Relaxed structures: amorphous SiO2/HfO2 with an oxide layer of 75% Nb and 25% U

Each slab has the added oxide between SiO2 below and HfO2 above. Learned potentials melted, quenched and relaxed it. DFT then relaxed only its middle, for up to 12 steps.

A slab (Hf24Nb6O117Si24U2), relaxed in r2SCAN:
173
Lattice="10.5 0 0 0 10.5 0 0 0 30" pbc="T T F"
O 2.996 5.014 5.057
O 5.246 6.572 5.398
O 5.366 3.873 5.458
Si 4.455 5.193 5.76
O 0.257 4.085 6.022
O 7.318 8.254 5.993
Si 1.819 4.564 6.125
O 7.016 1.911 6.197
O 10.146 8.079 6.347
Si 5.887 7.631 6.483
O 3.101 0.407 6.578
O 2.465 3.141 6.646
Si 5.922 2.995 6.718
O 4.772 8.794 6.736
O 1.563 6.036 6.788
Si 8.675 8.676 6.83
O 8.685 10.321 6.879
Si 8.118 1.306 7.231
Si 0.922 7.451 7.227
O 2.119 8.527 7.164
Si 3.167 1.871 7.326
O 9.255 2.443 7.342
Si 3.418 9.474 7.311
O 4.248 5.209 7.418
O 4.739 2.2 7.474
Si 10.026 3.853 7.475
O 6.521 4.073 7.809
O 9.201 5.213 7.875
O 6.17 6.789 7.856
Si 5.619 5.339 8.328
O 8.483 7.932 8.256
O 7.323 1.287 8.645
O 0.644 3.569 8.629
O 0.328 7.123 8.721
O 2.486 1.594 8.782
Si 9.276 6.598 8.774
O 3.622 9.763 8.914
O 10.221 1.528 9.726
Si 2.699 0.257 9.756
O 5.137 5.692 9.829
Si 7.522 0.492 10.095
Si 0.19 3.017 10.078
O 1.248 10.024 10.055
O 8.822 6.343 10.278
O 8.906 10.053 10.364
O 6.133 10.288 10.444
Si 10.392 0.215 10.626
O 9.336 3.703 10.689
O 2.8 6.292 10.936
Si 4.369 6.643 10.926
O 4.576 8.248 10.918
O 3.597 0.299 11.111
O 7.74 1.637 11.211
O 6.73 4.123 11.205
O 1.268 2.944 11.29
Si 8.017 3.18 11.437
Si 4.893 9.775 11.377
O 7.138 8.133 11.617
Nb 8.473 7.143 11.991
O 0.326 0.666 12.168
O 5.056 6.087 12.341
O 0.025 5.762 12.41
Si 1.06 2.075 12.671
U 1.61 6.673 12.723
Nb 6.148 4.738 12.932
O 9.682 8.386 12.907
O 5.166 10.004 12.967
O 8 3.299 13.083
O 2.857 7.868 13.124
O 4.734 3.467 13.229
O 7.657 5.955 13.21
O 2.441 2.149 13.514
O 2.49 4.829 13.58
O 10.454 2.664 13.676
Si 3.284 3.5 13.969
O 7.221 9.137 14.207
Si 9.016 2.925 14.312
Si 5.618 9.7 14.488
U 9.073 9.44 14.698
O 0.844 6.965 14.758
O 8.411 1.589 15.017
O 6.266 4.54 14.976
O 4.568 8.622 15.135
O 9.146 4.265 15.188
O 0.217 9.867 15.203
O 5.927 0.41 15.517
O 3.619 3.474 15.636
Nb 10.176 5.84 15.592
O 8.937 7.403 15.665
O 1.271 4.833 16.104
O 6.438 7.597 16.331
O 4.369 6.074 16.515
Si 4.839 7.677 16.453
Nb 5.555 4.506 16.615
O 8.271 9.957 16.655
Nb 7.429 1.148 16.759
O 5.988 2.642 17.225
Nb 2.306 3.793 17.157
O 1.176 2.434 17.443
O 9.812 5.917 17.439
Hf 7.898 7.037 17.462
O 8.701 2.141 17.623
O 6.949 5.239 17.582
O 4.311 8.412 17.804
O 4 3.708 18.488
O 6.541 0.501 18.659
O 1.809 4.835 18.718
O 6.714 7.875 18.902
Hf 10.341 2.068 19.036
O 1.195 0.399 19.075
Hf 5.222 2.178 19.14
O 1.321 7.622 19.139
O 9.216 7.627 19.114
O 9.256 0.29 19.169
O 4.022 0.574 19.166
Hf 5.338 9.351 19.244
O 9.653 4.054 19.322
Hf 0.113 5.903 19.407
Hf 0.143 9.262 19.616
O 6.837 2.496 20.318
O 1.55 2.523 20.369
Hf 2.545 0.723 20.545
Hf 2.83 4.221 20.493
O 6.954 5.709 20.484
Hf 7.902 0.582 20.57
Hf 8.098 4.14 20.619
Hf 7.794 7.549 20.633
Hf 2.674 7.487 20.68
O 4.121 9.008 20.841
O 6.744 9.434 20.841
O 9.308 2.168 21.009
O 4.08 2.443 20.961
O 1.485 5.759 20.963
O 4.001 5.875 20.959
O 1.576 9.355 21.024
O 9.361 5.925 21.075
O 9.293 9.269 21.125
O 2.911 0.583 22.7
O 8.162 0.584 22.689
O 2.912 4.062 22.698
O 8.163 4.061 22.69
O 2.924 7.572 22.695
O 8.175 7.572 22.685
O 0.192 0.574 22.895
O 5.44 0.574 22.895
O 0.192 4.067 22.896
O 5.441 4.067 22.894
O 0.203 7.57 22.886
O 5.451 7.571 22.883
Hf 4.324 2.321 23.186
Hf 9.575 2.32 23.179
Hf 4.336 5.82 23.177
Hf 9.588 5.818 23.172
Hf 4.335 9.321 23.179
Hf 9.588 9.321 23.171
Hf 1.666 0.571 24.286
Hf 6.919 0.573 24.278
Hf 1.667 4.067 24.285
Hf 6.919 4.067 24.278
Hf 1.673 7.569 24.279
Hf 6.925 7.57 24.271
O 2.97 5.819 24.649
O 8.22 5.819 24.641
O 8.22 9.323 24.64
O 0.518 2.32 24.709
O 2.962 2.323 24.667
O 5.771 2.322 24.707
O 8.212 2.322 24.658
O 0.529 5.823 24.703
O 5.78 5.825 24.699
O 0.528 9.317 24.702
O 2.969 9.323 24.651
O 5.781 9.318 24.701

A slab (Hf24Nb6O117Si24U2), relaxed in r2SCAN:
173
Lattice="10.5 0 0 0 10.5 0 0 0 30" pbc="T T F"
O 10.183 8.895 5.201
O 0.717 1.18 5.425
O 9.416 6.224 5.473
O 10.373 3.712 5.55
O 7.665 4.291 5.822
O 4.187 0.811 5.919
Si 0.645 10.102 5.896
O 5.076 3.48 5.964
Si 9.2 7.764 5.967
O 7.568 8.087 6.021
O 2.51 2.918 6.101
Si 9.216 4.729 6.126
O 2.205 9.547 6.052
Si 0.905 2.618 6.227
O 4.89 8.663 6.374
Si 3.995 2.358 6.493
O 5.842 6.102 6.532
Si 6.223 4.49 6.57
Si 3.746 9.859 6.593
Si 6.169 7.696 6.83
O 10.27 10.38 7.23
O 9.73 7.758 7.502
O 0.59 2.769 7.847
O 9.373 4.705 7.756
O 4.166 2.169 8.113
O 6.368 3.982 8.098
Si 9.988 9.17 8.243
O 3.679 10.112 8.213
O 6.127 0.39 8.395
O 6.428 7.874 8.453
Si 10.389 3.931 8.769
Si 4.596 0.791 8.876
O 0.977 9.071 8.864
O 8.571 9.499 8.921
Si 7.254 10.273 9.454
Si 5.919 4.433 9.58
O 0.918 4.844 9.579
O 9.455 3.155 9.827
O 6.027 5.981 9.817
O 4.378 4.062 10.029
Si 6.597 7.525 10.148
O 7.817 1.074 10.265
Si 1.271 8.509 10.318
O 1.964 7.062 10.397
O 4.375 0.832 10.508
O 6.89 3.549 10.541
O 6.603 9.206 10.461
Si 8.174 2.595 10.602
O 8.159 7.029 10.602
Si 1.305 5.67 10.902
O 10.277 8.478 10.915
O 2.045 9.508 11.296
Si 3.915 4.156 11.573
Si 9.371 7.334 11.565
O 2.44 4.868 11.738
O 10.432 6.062 11.77
O 5.881 7.404 11.752
Si 4.19 1.136 12.104
O 8.648 2.62 12.169
O 3.909 2.705 12.262
O 5.07 4.923 12.397
O 0.92 2.457 12.733
Si 5.92 6.226 12.79
Si 1.714 9.983 12.793
O 5.516 0.626 12.936
O 0.06 10.44 12.943
O 2.924 0.525 12.966
O 8.995 8.126 12.996
O 7.491 5.804 13.277
Si 9.286 9.591 13.621
O 8.066 0.206 13.722
U 9.925 2.403 13.712
O 1.771 8.856 13.95
Si 6.451 0.332 14.21
O 5.182 6.611 14.212
O 10.48 4.462 14.386
O 8.373 3.107 14.783
O 3.134 4.599 14.953
O 6.226 9.42 15.012
U 8.458 5.425 15.067
O 6.371 4.489 15.177
O 9.721 9.34 15.173
O 6.21 1.556 15.301
O 0.014 1.366 15.546
Nb 1.415 5.177 15.555
Nb 4.718 5.469 15.64
O 10.341 6.6 15.56
Hf 1.016 8.279 15.656
O 7.629 6.967 15.822
O 2.34 6.809 16.009
Nb 6.804 2.938 16.5
Nb 6.318 8.45 16.691
Nb 9.566 0.288 16.754
O 5.134 6.861 16.82
O 8.271 1.586 16.869
O 4.986 3.967 17.007
O 8.177 4.386 16.973
O 1.164 4.319 17.074
O 8.04 9.478 17.137
O 0.908 9.603 17.113
O 4.927 9.515 17.336
O 6.619 2.738 18.469
O 6.7 7.997 18.635
O 9.867 0.365 18.735
O 2.9 3.028 18.895
O 10.003 3.039 18.899
O 2.997 5.529 18.899
O 2.942 8.329 18.888
O 2.998 0.269 18.973
O 6.463 5.285 19.037
O 9.959 5.555 18.958
O 9.938 8.352 19.01
Hf 4.619 4.243 19.066
Hf 8.323 4.271 19.136
O 6.353 0.018 19.191
Hf 1.203 4.22 19.198
Hf 1.208 9.434 19.201
Nb 4.516 9.575 19.239
Hf 8.167 9.383 19.292
Hf 6.489 1.617 20.398
Hf 2.942 1.709 20.427
Hf 9.95 1.688 20.414
Hf 6.475 6.765 20.393
Hf 2.968 6.869 20.395
Hf 9.963 6.899 20.448
O 4.813 2.782 20.495
O 4.793 8.093 20.487
O 8.147 2.796 20.589
O 1.193 2.792 20.729
O 1.24 8.007 20.676
O 8.129 7.99 20.743
O 1.128 0.265 20.789
O 4.605 0.272 20.89
O 8.292 0.269 20.857
O 1.243 5.507 20.854
O 4.68 5.544 20.856
O 8.233 5.491 20.864
O 2.952 1.41 22.538
O 6.452 1.408 22.539
O 9.958 1.412 22.54
O 2.951 6.66 22.537
O 6.455 6.656 22.534
O 9.963 6.662 22.538
O 2.949 4.132 22.735
O 6.451 4.13 22.731
O 9.952 4.133 22.731
O 2.953 9.383 22.738
O 6.452 9.38 22.732
O 9.954 9.383 22.737
Hf 1.201 5.249 23.021
Hf 4.699 5.245 23.017
Hf 8.201 5.245 23.019
Hf 1.203 10.498 23.024
Hf 4.702 10.496 23.023
Hf 8.202 10.495 23.024
Hf 2.948 2.66 24.123
Hf 6.449 2.659 24.123
Hf 9.952 2.662 24.124
Hf 2.953 7.909 24.123
Hf 6.452 7.906 24.121
Hf 9.955 7.911 24.125
O 1.202 1.368 24.497
O 4.7 1.363 24.496
O 8.198 1.363 24.495
O 4.7 3.804 24.545
O 8.2 3.806 24.546
O 1.202 6.616 24.497
O 4.703 6.611 24.49
O 8.203 6.613 24.49
O 4.704 9.053 24.548
O 8.2 9.055 24.549
O 1.198 3.81 24.55
O 1.204 9.058 24.553

A slab (Hf24Nb6O117Si24U2), relaxed in r2SCAN:
173
Lattice="10.5 0 0 0 10.5 0 0 0 30" pbc="T T F"
O 1.71 0.561 5.252
O 2.025 3.406 5.38
O 2.77 6.049 5.642
O 9.518 6.581 5.632
O 8.828 3.955 5.691
O 10.242 9.147 5.726
O 4.935 7.755 5.755
O 2.35 8.626 5.76
Si 1.447 2 5.973
O 10.325 1.927 6.096
Si 1.227 9.735 6.095
O 7.623 1.511 6.2
Si 3.375 7.465 6.21
O 7.717 8.217 6.306
Si 2.111 4.739 6.356
Si 9.323 7.994 6.414
Si 8.882 2.516 6.468
Si 9.522 5.212 6.474
Si 6.15 8.318 6.726
O 5.924 9.937 6.819
O 0.576 4.932 6.854
Si 6.875 0.625 7.367
O 2.175 1.933 7.43
O 3.033 4.495 7.651
O 1.116 10.161 7.685
O 8.635 5.38 7.842
O 3.365 7.484 7.836
O 9.944 7.774 7.92
O 8.842 2.826 8.065
O 5.944 7.46 8.106
O 8.086 10.448 8.212
O 5.98 1.523 8.359
Si 1.67 0.915 8.582
Si 8.258 4.146 8.817
Si 4.543 7.228 8.925
O 6.67 3.954 9.04
Si 3.384 4.449 9.221
O 2.833 0.1 9.406
O 4.233 3.109 9.429
Si 10.423 8.211 9.405
Si 5.768 2.662 9.469
O 4.282 5.766 9.58
O 1.525 8.24 9.654
O 1.009 1.823 9.774
Si 8.379 10.299 9.814
O 9.872 9.669 9.859
O 4.222 8.403 9.964
Si 2.784 9.15 10.121
O 2.101 4.204 10.217
O 9.074 4.323 10.186
O 9.747 7.123 10.388
O 7.278 9.23 10.403
O 8.352 1.105 10.755
Si 1.573 2.834 10.935
O 6.029 2.14 10.956
O 2.714 9.336 11.731
Si 9.36 4.167 11.75
O 0.237 3.198 11.921
Si 9.533 7.134 11.991
Si 7.027 8.899 11.976
O 2.557 2.211 12.064
Nb 7.272 1.661 12.358
O 8.072 7.73 12.385
O 5.5 8.502 12.36
O 8.176 3.372 12.48
O 9.621 5.584 12.452
O 0.232 7.993 12.634
O 7.196 10.277 12.791
O 4.122 4.114 12.966
O 0.639 0.184 13.14
O 3.558 6.979 13.208
Nb 3.817 8.814 13.151
O 5.764 2.054 13.497
O 3.916 0.266 13.634
Nb 3.849 2.115 13.622
Si 0.565 9.184 13.679
O 8.827 1.291 13.801
Hf 0.316 2.04 13.904
O 1.741 4.913 14.321
U 3.816 5.29 14.44
O 2.001 8.809 14.394
O 9.681 9.186 14.627
O 2.083 1.941 14.809
Si 8.926 0.117 14.948
O 10.272 3.574 15.117
O 5.698 5.821 15.164
O 4.479 8.781 15.208
O 4.046 3.127 15.372
Si 0.719 4.767 15.604
O 10.165 0.911 15.741
O 7.501 10.462 15.677
O 3.169 6.5 15.858
O 7.926 7.395 15.937
O 10.492 6.094 16.127
U 3.12 8.531 16.523
Nb 6.484 6.557 16.741
Hf 2.668 2.332 16.796
O 2.484 0.2 16.905
O 1.746 4.3 16.897
O 0.961 8.704 16.855
Hf 9.58 7.6 17.102
Nb 0.454 0.03 17.39
O 9.223 9.651 17.426
Nb 6.953 0.172 17.525
O 6.957 5.058 17.65
O 5.174 7.535 17.729
O 5.099 10.347 17.747
O 7.164 1.919 17.862
O 0.867 1.958 17.868
O 2.748 7.375 18.106
O 3.882 2.269 18.412
O 7.914 7.289 18.442
O 0.287 6.946 18.747
Hf 1.841 5.475 18.779
O 3.839 5.18 19.183
O 0.71 10.355 19.235
O 7.487 10.299 19.268
O 8.722 3.661 19.52
Hf 4.232 0.069 19.634
Hf 7.559 5.252 19.614
O 1.694 3.795 19.807
Hf 4.222 7.378 19.793
Hf 0.716 2 19.944
Hf 7.56 2.111 19.929
O 2.891 9.095 19.914
Hf 4.162 3.344 20.058
O 6.122 3.762 20.084
Hf 0.809 8.364 20.131
O 5.461 9.003 20.1
Hf 7.649 8.357 20.16
O 9.471 8.945 20.432
O 2.55 1.299 20.493
O 5.583 1.323 20.496
O 9.367 1.354 20.523
O 6.014 6.516 20.464
O 2.23 6.646 20.503
O 8.903 6.365 20.585
O 0.56 2.489 22.128
O 4.066 2.485 22.134
O 7.566 2.492 22.139
O 0.565 7.735 22.124
O 4.074 7.733 22.129
O 7.581 7.74 22.133
O 0.57 5.206 22.326
O 4.071 5.206 22.33
O 7.57 5.212 22.336
O 0.568 10.461 22.318
O 4.073 10.458 22.321
O 7.571 10.462 22.329
Hf 2.319 1.073 22.607
Hf 5.821 1.076 22.62
Hf 9.319 1.08 22.613
Hf 2.32 6.319 22.611
Hf 5.821 6.324 22.619
Hf 9.323 6.328 22.615
Hf 0.566 3.736 23.718
Hf 4.067 3.735 23.722
Hf 7.568 3.742 23.726
Hf 0.571 8.989 23.708
Hf 4.072 8.987 23.712
Hf 7.576 8.99 23.718
O 2.311 2.439 24.083
O 5.814 2.442 24.096
O 9.319 2.447 24.091
O 2.318 4.883 24.145
O 9.32 4.89 24.147
O 2.32 7.692 24.078
O 5.826 7.692 24.088
O 9.331 7.696 24.09
O 2.322 10.133 24.133
O 5.821 10.133 24.142
O 9.324 10.14 24.14
O 5.815 4.885 24.15

A slab (Hf24Nb6O117Si24U2), relaxed in r2SCAN:
173
Lattice="10.5 0 0 0 10.5 0 0 0 30" pbc="T T F"
O 8.546 9.016 5.137
O 9.991 1.163 5.334
O 8.214 6.169 5.366
O 1.482 3.083 5.762
O 9.409 3.753 5.779
Si 7.879 7.685 5.9
Si 9.007 10.452 5.888
O 6.736 4.058 5.963
O 2.165 5.665 6.046
O 7.59 0.715 6.105
Si 10.462 2.546 6.123
O 6.249 7.796 6.056
Si 8.198 4.75 6.209
O 3.49 7.952 6.349
O 4.088 3.887 6.383
Si 2.477 4.132 6.53
O 5.176 10.099 6.571
Si 4.969 8.501 6.793
Si 2.273 7.023 6.944
Si 5.566 3.624 7.011
O 0.841 7.789 6.993
Si 6.334 0.602 7.123
O 9.816 9.944 7.213
O 5.664 2.043 7.324
O 8.616 7.689 7.338
O 10.492 2.224 7.705
Si 10.016 8.405 7.714
O 8.33 4.993 7.826
O 2.137 4.033 8.115
O 5.89 4.426 8.41
O 4.992 8.235 8.382
O 6.987 0.029 8.488
O 2.608 6.528 8.469
Si 7.31 4.896 9.09
Si 0.152 1.532 9.166
O 1.359 0.458 9.309
Si 2.09 5.22 9.266
O 10.146 8.172 9.281
O 9.304 0.756 9.56
O 3.568 9.692 9.727
Si 7.856 0.122 9.842
O 7.213 6.408 9.757
Si 4.419 8.348 9.879
O 0.834 5.995 10.011
O 7.743 3.782 10.186
O 0.421 2.679 10.292
O 8.03 9.094 10.36
Si 2.193 10.124 10.427
O 3.028 4.733 10.497
Si 0.47 7.527 10.493
O 3.554 7.221 10.658
Si 7.145 7.756 10.699
O 5.696 8.419 10.836
O 7.163 1.19 10.85
O 1.452 8.754 10.886
Si 7.583 2.674 11.386
Si 3.476 5.889 11.556
O 2.638 0.483 11.69
Si 0.11 2.91 11.876
O 10.213 7.258 11.914
O 9.032 2.557 12.136
O 0.347 4.465 12.209
O 7.571 7.286 12.181
O 6.371 3.135 12.348
O 4.84 5.616 12.342
O 2.413 6.03 12.836
O 1.137 2.119 12.86
Si 2.587 1.357 13.041
Si 8.944 7.326 12.976
O 3.901 2.365 13.067
Si 5.378 2.794 13.582
Nb 0.63 5.649 13.671
O 9.24 5.928 13.75
O 9.153 8.567 13.956
O 4.096 7.877 14.087
O 2.682 0.444 14.346
U 4.489 6.158 14.41
O 5.18 4.12 14.617
O 6.215 1.968 14.688
O 0.746 4.155 14.808
O 6.383 6.731 15.088
O 0.681 7.065 15.102
O 0.602 10.052 15.607
Nb 9.846 8.821 15.764
O 3.08 5.861 15.893
O 5.001 10.192 15.989
O 8.394 3.603 16.081
O 8.298 9.934 16.18
Hf 6.453 3.251 16.256
Nb 10.251 3.624 16.332
U 2.872 10.485 16.448
O 8.717 7.073 16.472
O 3.178 1.737 16.652
O 2.834 8.569 16.678
Nb 7.018 6.743 16.888
Hf 1.681 6.863 16.949
Nb 6.591 10.26 16.916
O 0.319 2.066 17.012
O 5.941 5.041 17.105
O 6.184 1.64 17.338
O 6.106 8.337 17.345
O 0.282 5.064 17.36
O 0.268 8.316 17.496
O 1.988 0.106 18.667
O 6.893 10.228 18.796
O 1.904 6.452 18.907
O 7.162 6.501 18.892
O 6.995 3.417 18.959
O 4.489 10.319 19.017
Hf 0.59 1.576 19.079
O 4.499 3.249 19.072
O 1.719 3.379 19.112
O 4.576 6.803 19.09
O 9.883 10.457 19.177
Hf 5.593 4.986 19.325
O 9.845 6.819 19.312
Hf 5.682 1.568 19.437
O 9.707 3.055 19.415
Hf 0.326 4.966 19.549
Hf 5.577 8.565 19.461
Nb 10.475 8.72 19.57
Hf 2.991 10.353 20.502
Hf 3.05 3.284 20.592
Hf 8.101 3.377 20.618
Hf 3.068 6.743 20.562
Hf 8.25 6.788 20.65
O 4.119 1.519 20.844
O 4.124 5.028 20.81
O 1.489 8.632 20.781
O 3.999 8.578 20.796
O 1.508 1.466 20.941
O 9.334 5.023 20.931
O 9.276 8.553 20.911
O 6.883 1.735 20.996
O 6.796 5.026 21.016
O 6.69 8.196 20.999
O 1.61 5.087 21.078
O 2.715 3.278 22.702
O 7.965 3.279 22.709
O 2.717 6.777 22.7
O 7.968 6.775 22.707
O 2.716 10.274 22.7
O 7.968 10.276 22.709
O 0.187 3.281 22.897
O 5.44 3.282 22.9
O 0.19 6.78 22.899
O 5.441 6.782 22.901
O 0.189 10.281 22.899
O 5.441 10.283 22.899
Hf 1.303 1.532 23.184
Hf 6.555 1.532 23.191
Hf 1.304 5.031 23.185
Hf 6.555 5.032 23.193
Hf 1.305 8.531 23.185
Hf 6.556 8.532 23.192
Hf 3.968 3.281 24.286
Hf 9.22 3.28 24.291
Hf 3.968 6.781 24.287
Hf 9.22 6.78 24.291
Hf 3.967 10.28 24.285
Hf 9.22 10.28 24.292
O 2.673 1.529 24.655
O 5.114 1.531 24.713
O 7.924 1.532 24.664
O 10.366 1.532 24.713
O 2.675 5.032 24.656
O 5.115 5.03 24.714
O 7.925 5.032 24.667
O 10.368 5.03 24.711
O 2.675 8.529 24.658
O 5.114 8.533 24.713
O 7.926 8.528 24.666
O 10.367 8.532 24.712

A slab (Hf24Nb6O117Si24U2), relaxed in r2SCAN:
173
Lattice="10.5 0 0 0 10.5 0 0 0 30" pbc="T T F"
O 1.194 2.421 5.168
O 9.444 0.815 5.527
O 3.773 2.955 5.593
O 1.853 4.984 5.55
O 1.628 7.661 5.645
O 5.391 8.342 5.801
O 7.312 9.922 5.826
O 5.031 0.62 5.941
Si 2.246 3.444 5.885
O 3.962 6.274 5.872
O 1.341 10.381 5.946
Si 0.433 1.247 5.989
O 9.752 8.802 6.116
Si 2.404 6.354 6.24
O 6.418 5.698 6.372
Si 0.856 8.887 6.384
Si 5.823 9.786 6.415
Si 8.786 10.09 6.379
Si 4.861 2.137 6.5
O 6.269 3.005 6.512
Si 5.295 6.881 6.515
Si 6.443 4.4 7.364
O 0.125 1.775 7.493
O 2.088 3.343 7.484
O 2.34 6.485 7.869
O 1.108 8.76 7.981
O 5.719 9.681 8.044
O 8.699 10.322 7.994
O 4.353 1.982 8.051
O 5.27 7.155 8.117
O 5.158 4.375 8.36
O 7.704 4.504 8.396
Si 0.986 2.712 8.473
Si 1.553 7.498 8.883
Si 5.941 8.342 8.973
O 0.121 3.906 9.12
Si 4.532 3.146 9.207
O 7.517 8.362 9.335
Si 8.22 9.852 9.458
O 1.541 1.687 9.602
O 0.428 6.587 9.582
Si 7.918 4.387 9.998
O 7.14 0.377 10.085
O 3.359 3.844 10.103
O 2.508 8.042 10.051
Si 0.178 5.11 10.184
O 5.474 2.442 10.3
O 5.079 8.529 10.333
O 8.048 2.819 10.352
O 9.455 9.798 10.472
O 3.327 0.001 10.663
O 9.157 5.168 10.684
Si 6.861 1.799 10.782
O 6.683 5.116 10.754
Si 3.597 8.915 10.858
Si 2.075 0.992 10.972
O 1.208 4.64 11.327
Si 2.615 3.812 11.565
O 1.019 0.068 11.757
O 2.488 2.233 11.917
Si 9.995 10.094 11.971
Si 6.669 5.627 12.282
O 6.802 1.689 12.377
O 5.181 6.251 12.414
O 3.481 8.503 12.443
O 9.258 0.816 12.748
O 7.784 6.755 12.683
O 9.904 8.677 12.761
O 3.12 4.564 12.898
O 6.844 4.442 13.341
Si 7.87 1.255 13.516
Nb 4.308 7.296 13.656
O 0.407 6.35 13.759
Nb 9.222 7.211 13.822
O 0.908 3.128 14.131
O 7.308 10.333 14.065
Hf 1.759 5.058 14.313
O 5.681 8.05 14.433
O 8.02 2.415 14.638
O 3.265 6.384 15.014
O 8.71 5.494 15.137
Nb 7.123 4.224 15.242
O 8.853 8.393 15.174
O 5.752 5.387 15.729
Nb 6.816 9.528 15.707
Nb 0.911 2.452 15.829
O 2.359 9.318 15.756
O 5.002 10.058 15.772
O 5.669 2.705 15.922
O 0.272 0.585 16.083
O 2.71 2.311 16.199
O 1.184 4.555 16.176
U 0.323 9.091 16.545
O 0.413 7.187 16.641
Si 3.692 9.619 16.643
O 7.531 0.368 16.752
O 6.795 8.007 16.844
O 9.876 2.948 16.898
Hf 9.812 5.05 17.011
O 7.809 4.031 17.069
Nb 4.479 2.368 17.232
Hf 4.509 6.222 17.168
O 3.95 4.169 17.532
O 3.967 8.251 17.497
O 3.634 0.462 17.582
Hf 8.009 2.081 17.71
O 9.33 9.102 17.795
O 8.592 6.279 18.067
O 1.44 9.479 18.408
O 6.073 2.326 18.529
O 2.904 6.173 18.532
O 5.81 6.255 18.649
O 0.438 5.201 18.729
O 1.14 2.522 18.841
U 7.709 7.827 18.786
O 6.618 9.422 19.084
Hf 2.36 4.225 19.182
Hf 2.167 0.742 19.268
O 8.923 1.744 19.345
O 3.613 2.259 19.335
Hf 2.525 7.968 19.454
O 3.443 9.879 20.044
O 9.009 7.467 20.268
O 3.951 4.419 20.443
Hf 5.304 2.623 20.5
Hf 10.317 2.597 20.522
Hf 5.266 5.918 20.588
Hf 10.216 5.875 20.555
O 4.067 7.577 20.62
Hf 5.286 9.373 20.626
O 9.197 4.219 20.724
O 1.274 7.353 20.804
O 6.011 0.77 20.995
O 1.179 0.939 20.955
O 1.292 4.202 20.952
O 6.422 4.208 20.985
O 6.509 7.655 20.974
O 0.001 2.457 22.655
O 5.251 2.456 22.657
O -0.001 5.959 22.654
O 5.249 5.959 22.656
O 0 9.46 22.654
O 5.249 9.457 22.654
O 2.529 2.45 22.852
O 7.778 2.452 22.852
O 2.528 5.949 22.851
O 7.779 5.949 22.853
O 2.528 9.45 22.851
O 7.778 9.45 22.851
Hf 1.415 0.7 23.14
Hf 6.665 0.7 23.139
Hf 1.415 4.2 23.139
Hf 6.665 4.202 23.141
Hf 1.416 7.7 23.137
Hf 6.665 7.7 23.14
Hf 4.001 2.449 24.241
Hf 9.252 2.451 24.241
Hf 4 5.95 24.24
Hf 9.252 5.95 24.239
Hf 4.001 9.449 24.239
Hf 9.251 9.45 24.24
O 0.047 0.705 24.613
O 5.297 0.702 24.611
O 0.047 4.206 24.61
O 5.296 4.204 24.612
O 0.047 7.705 24.61
O 5.296 7.705 24.613
O 2.856 0.699 24.665
O 8.106 0.7 24.664
O 2.855 4.199 24.666
O 8.106 4.2 24.668
O 2.856 7.699 24.663
O 8.107 7.7 24.665
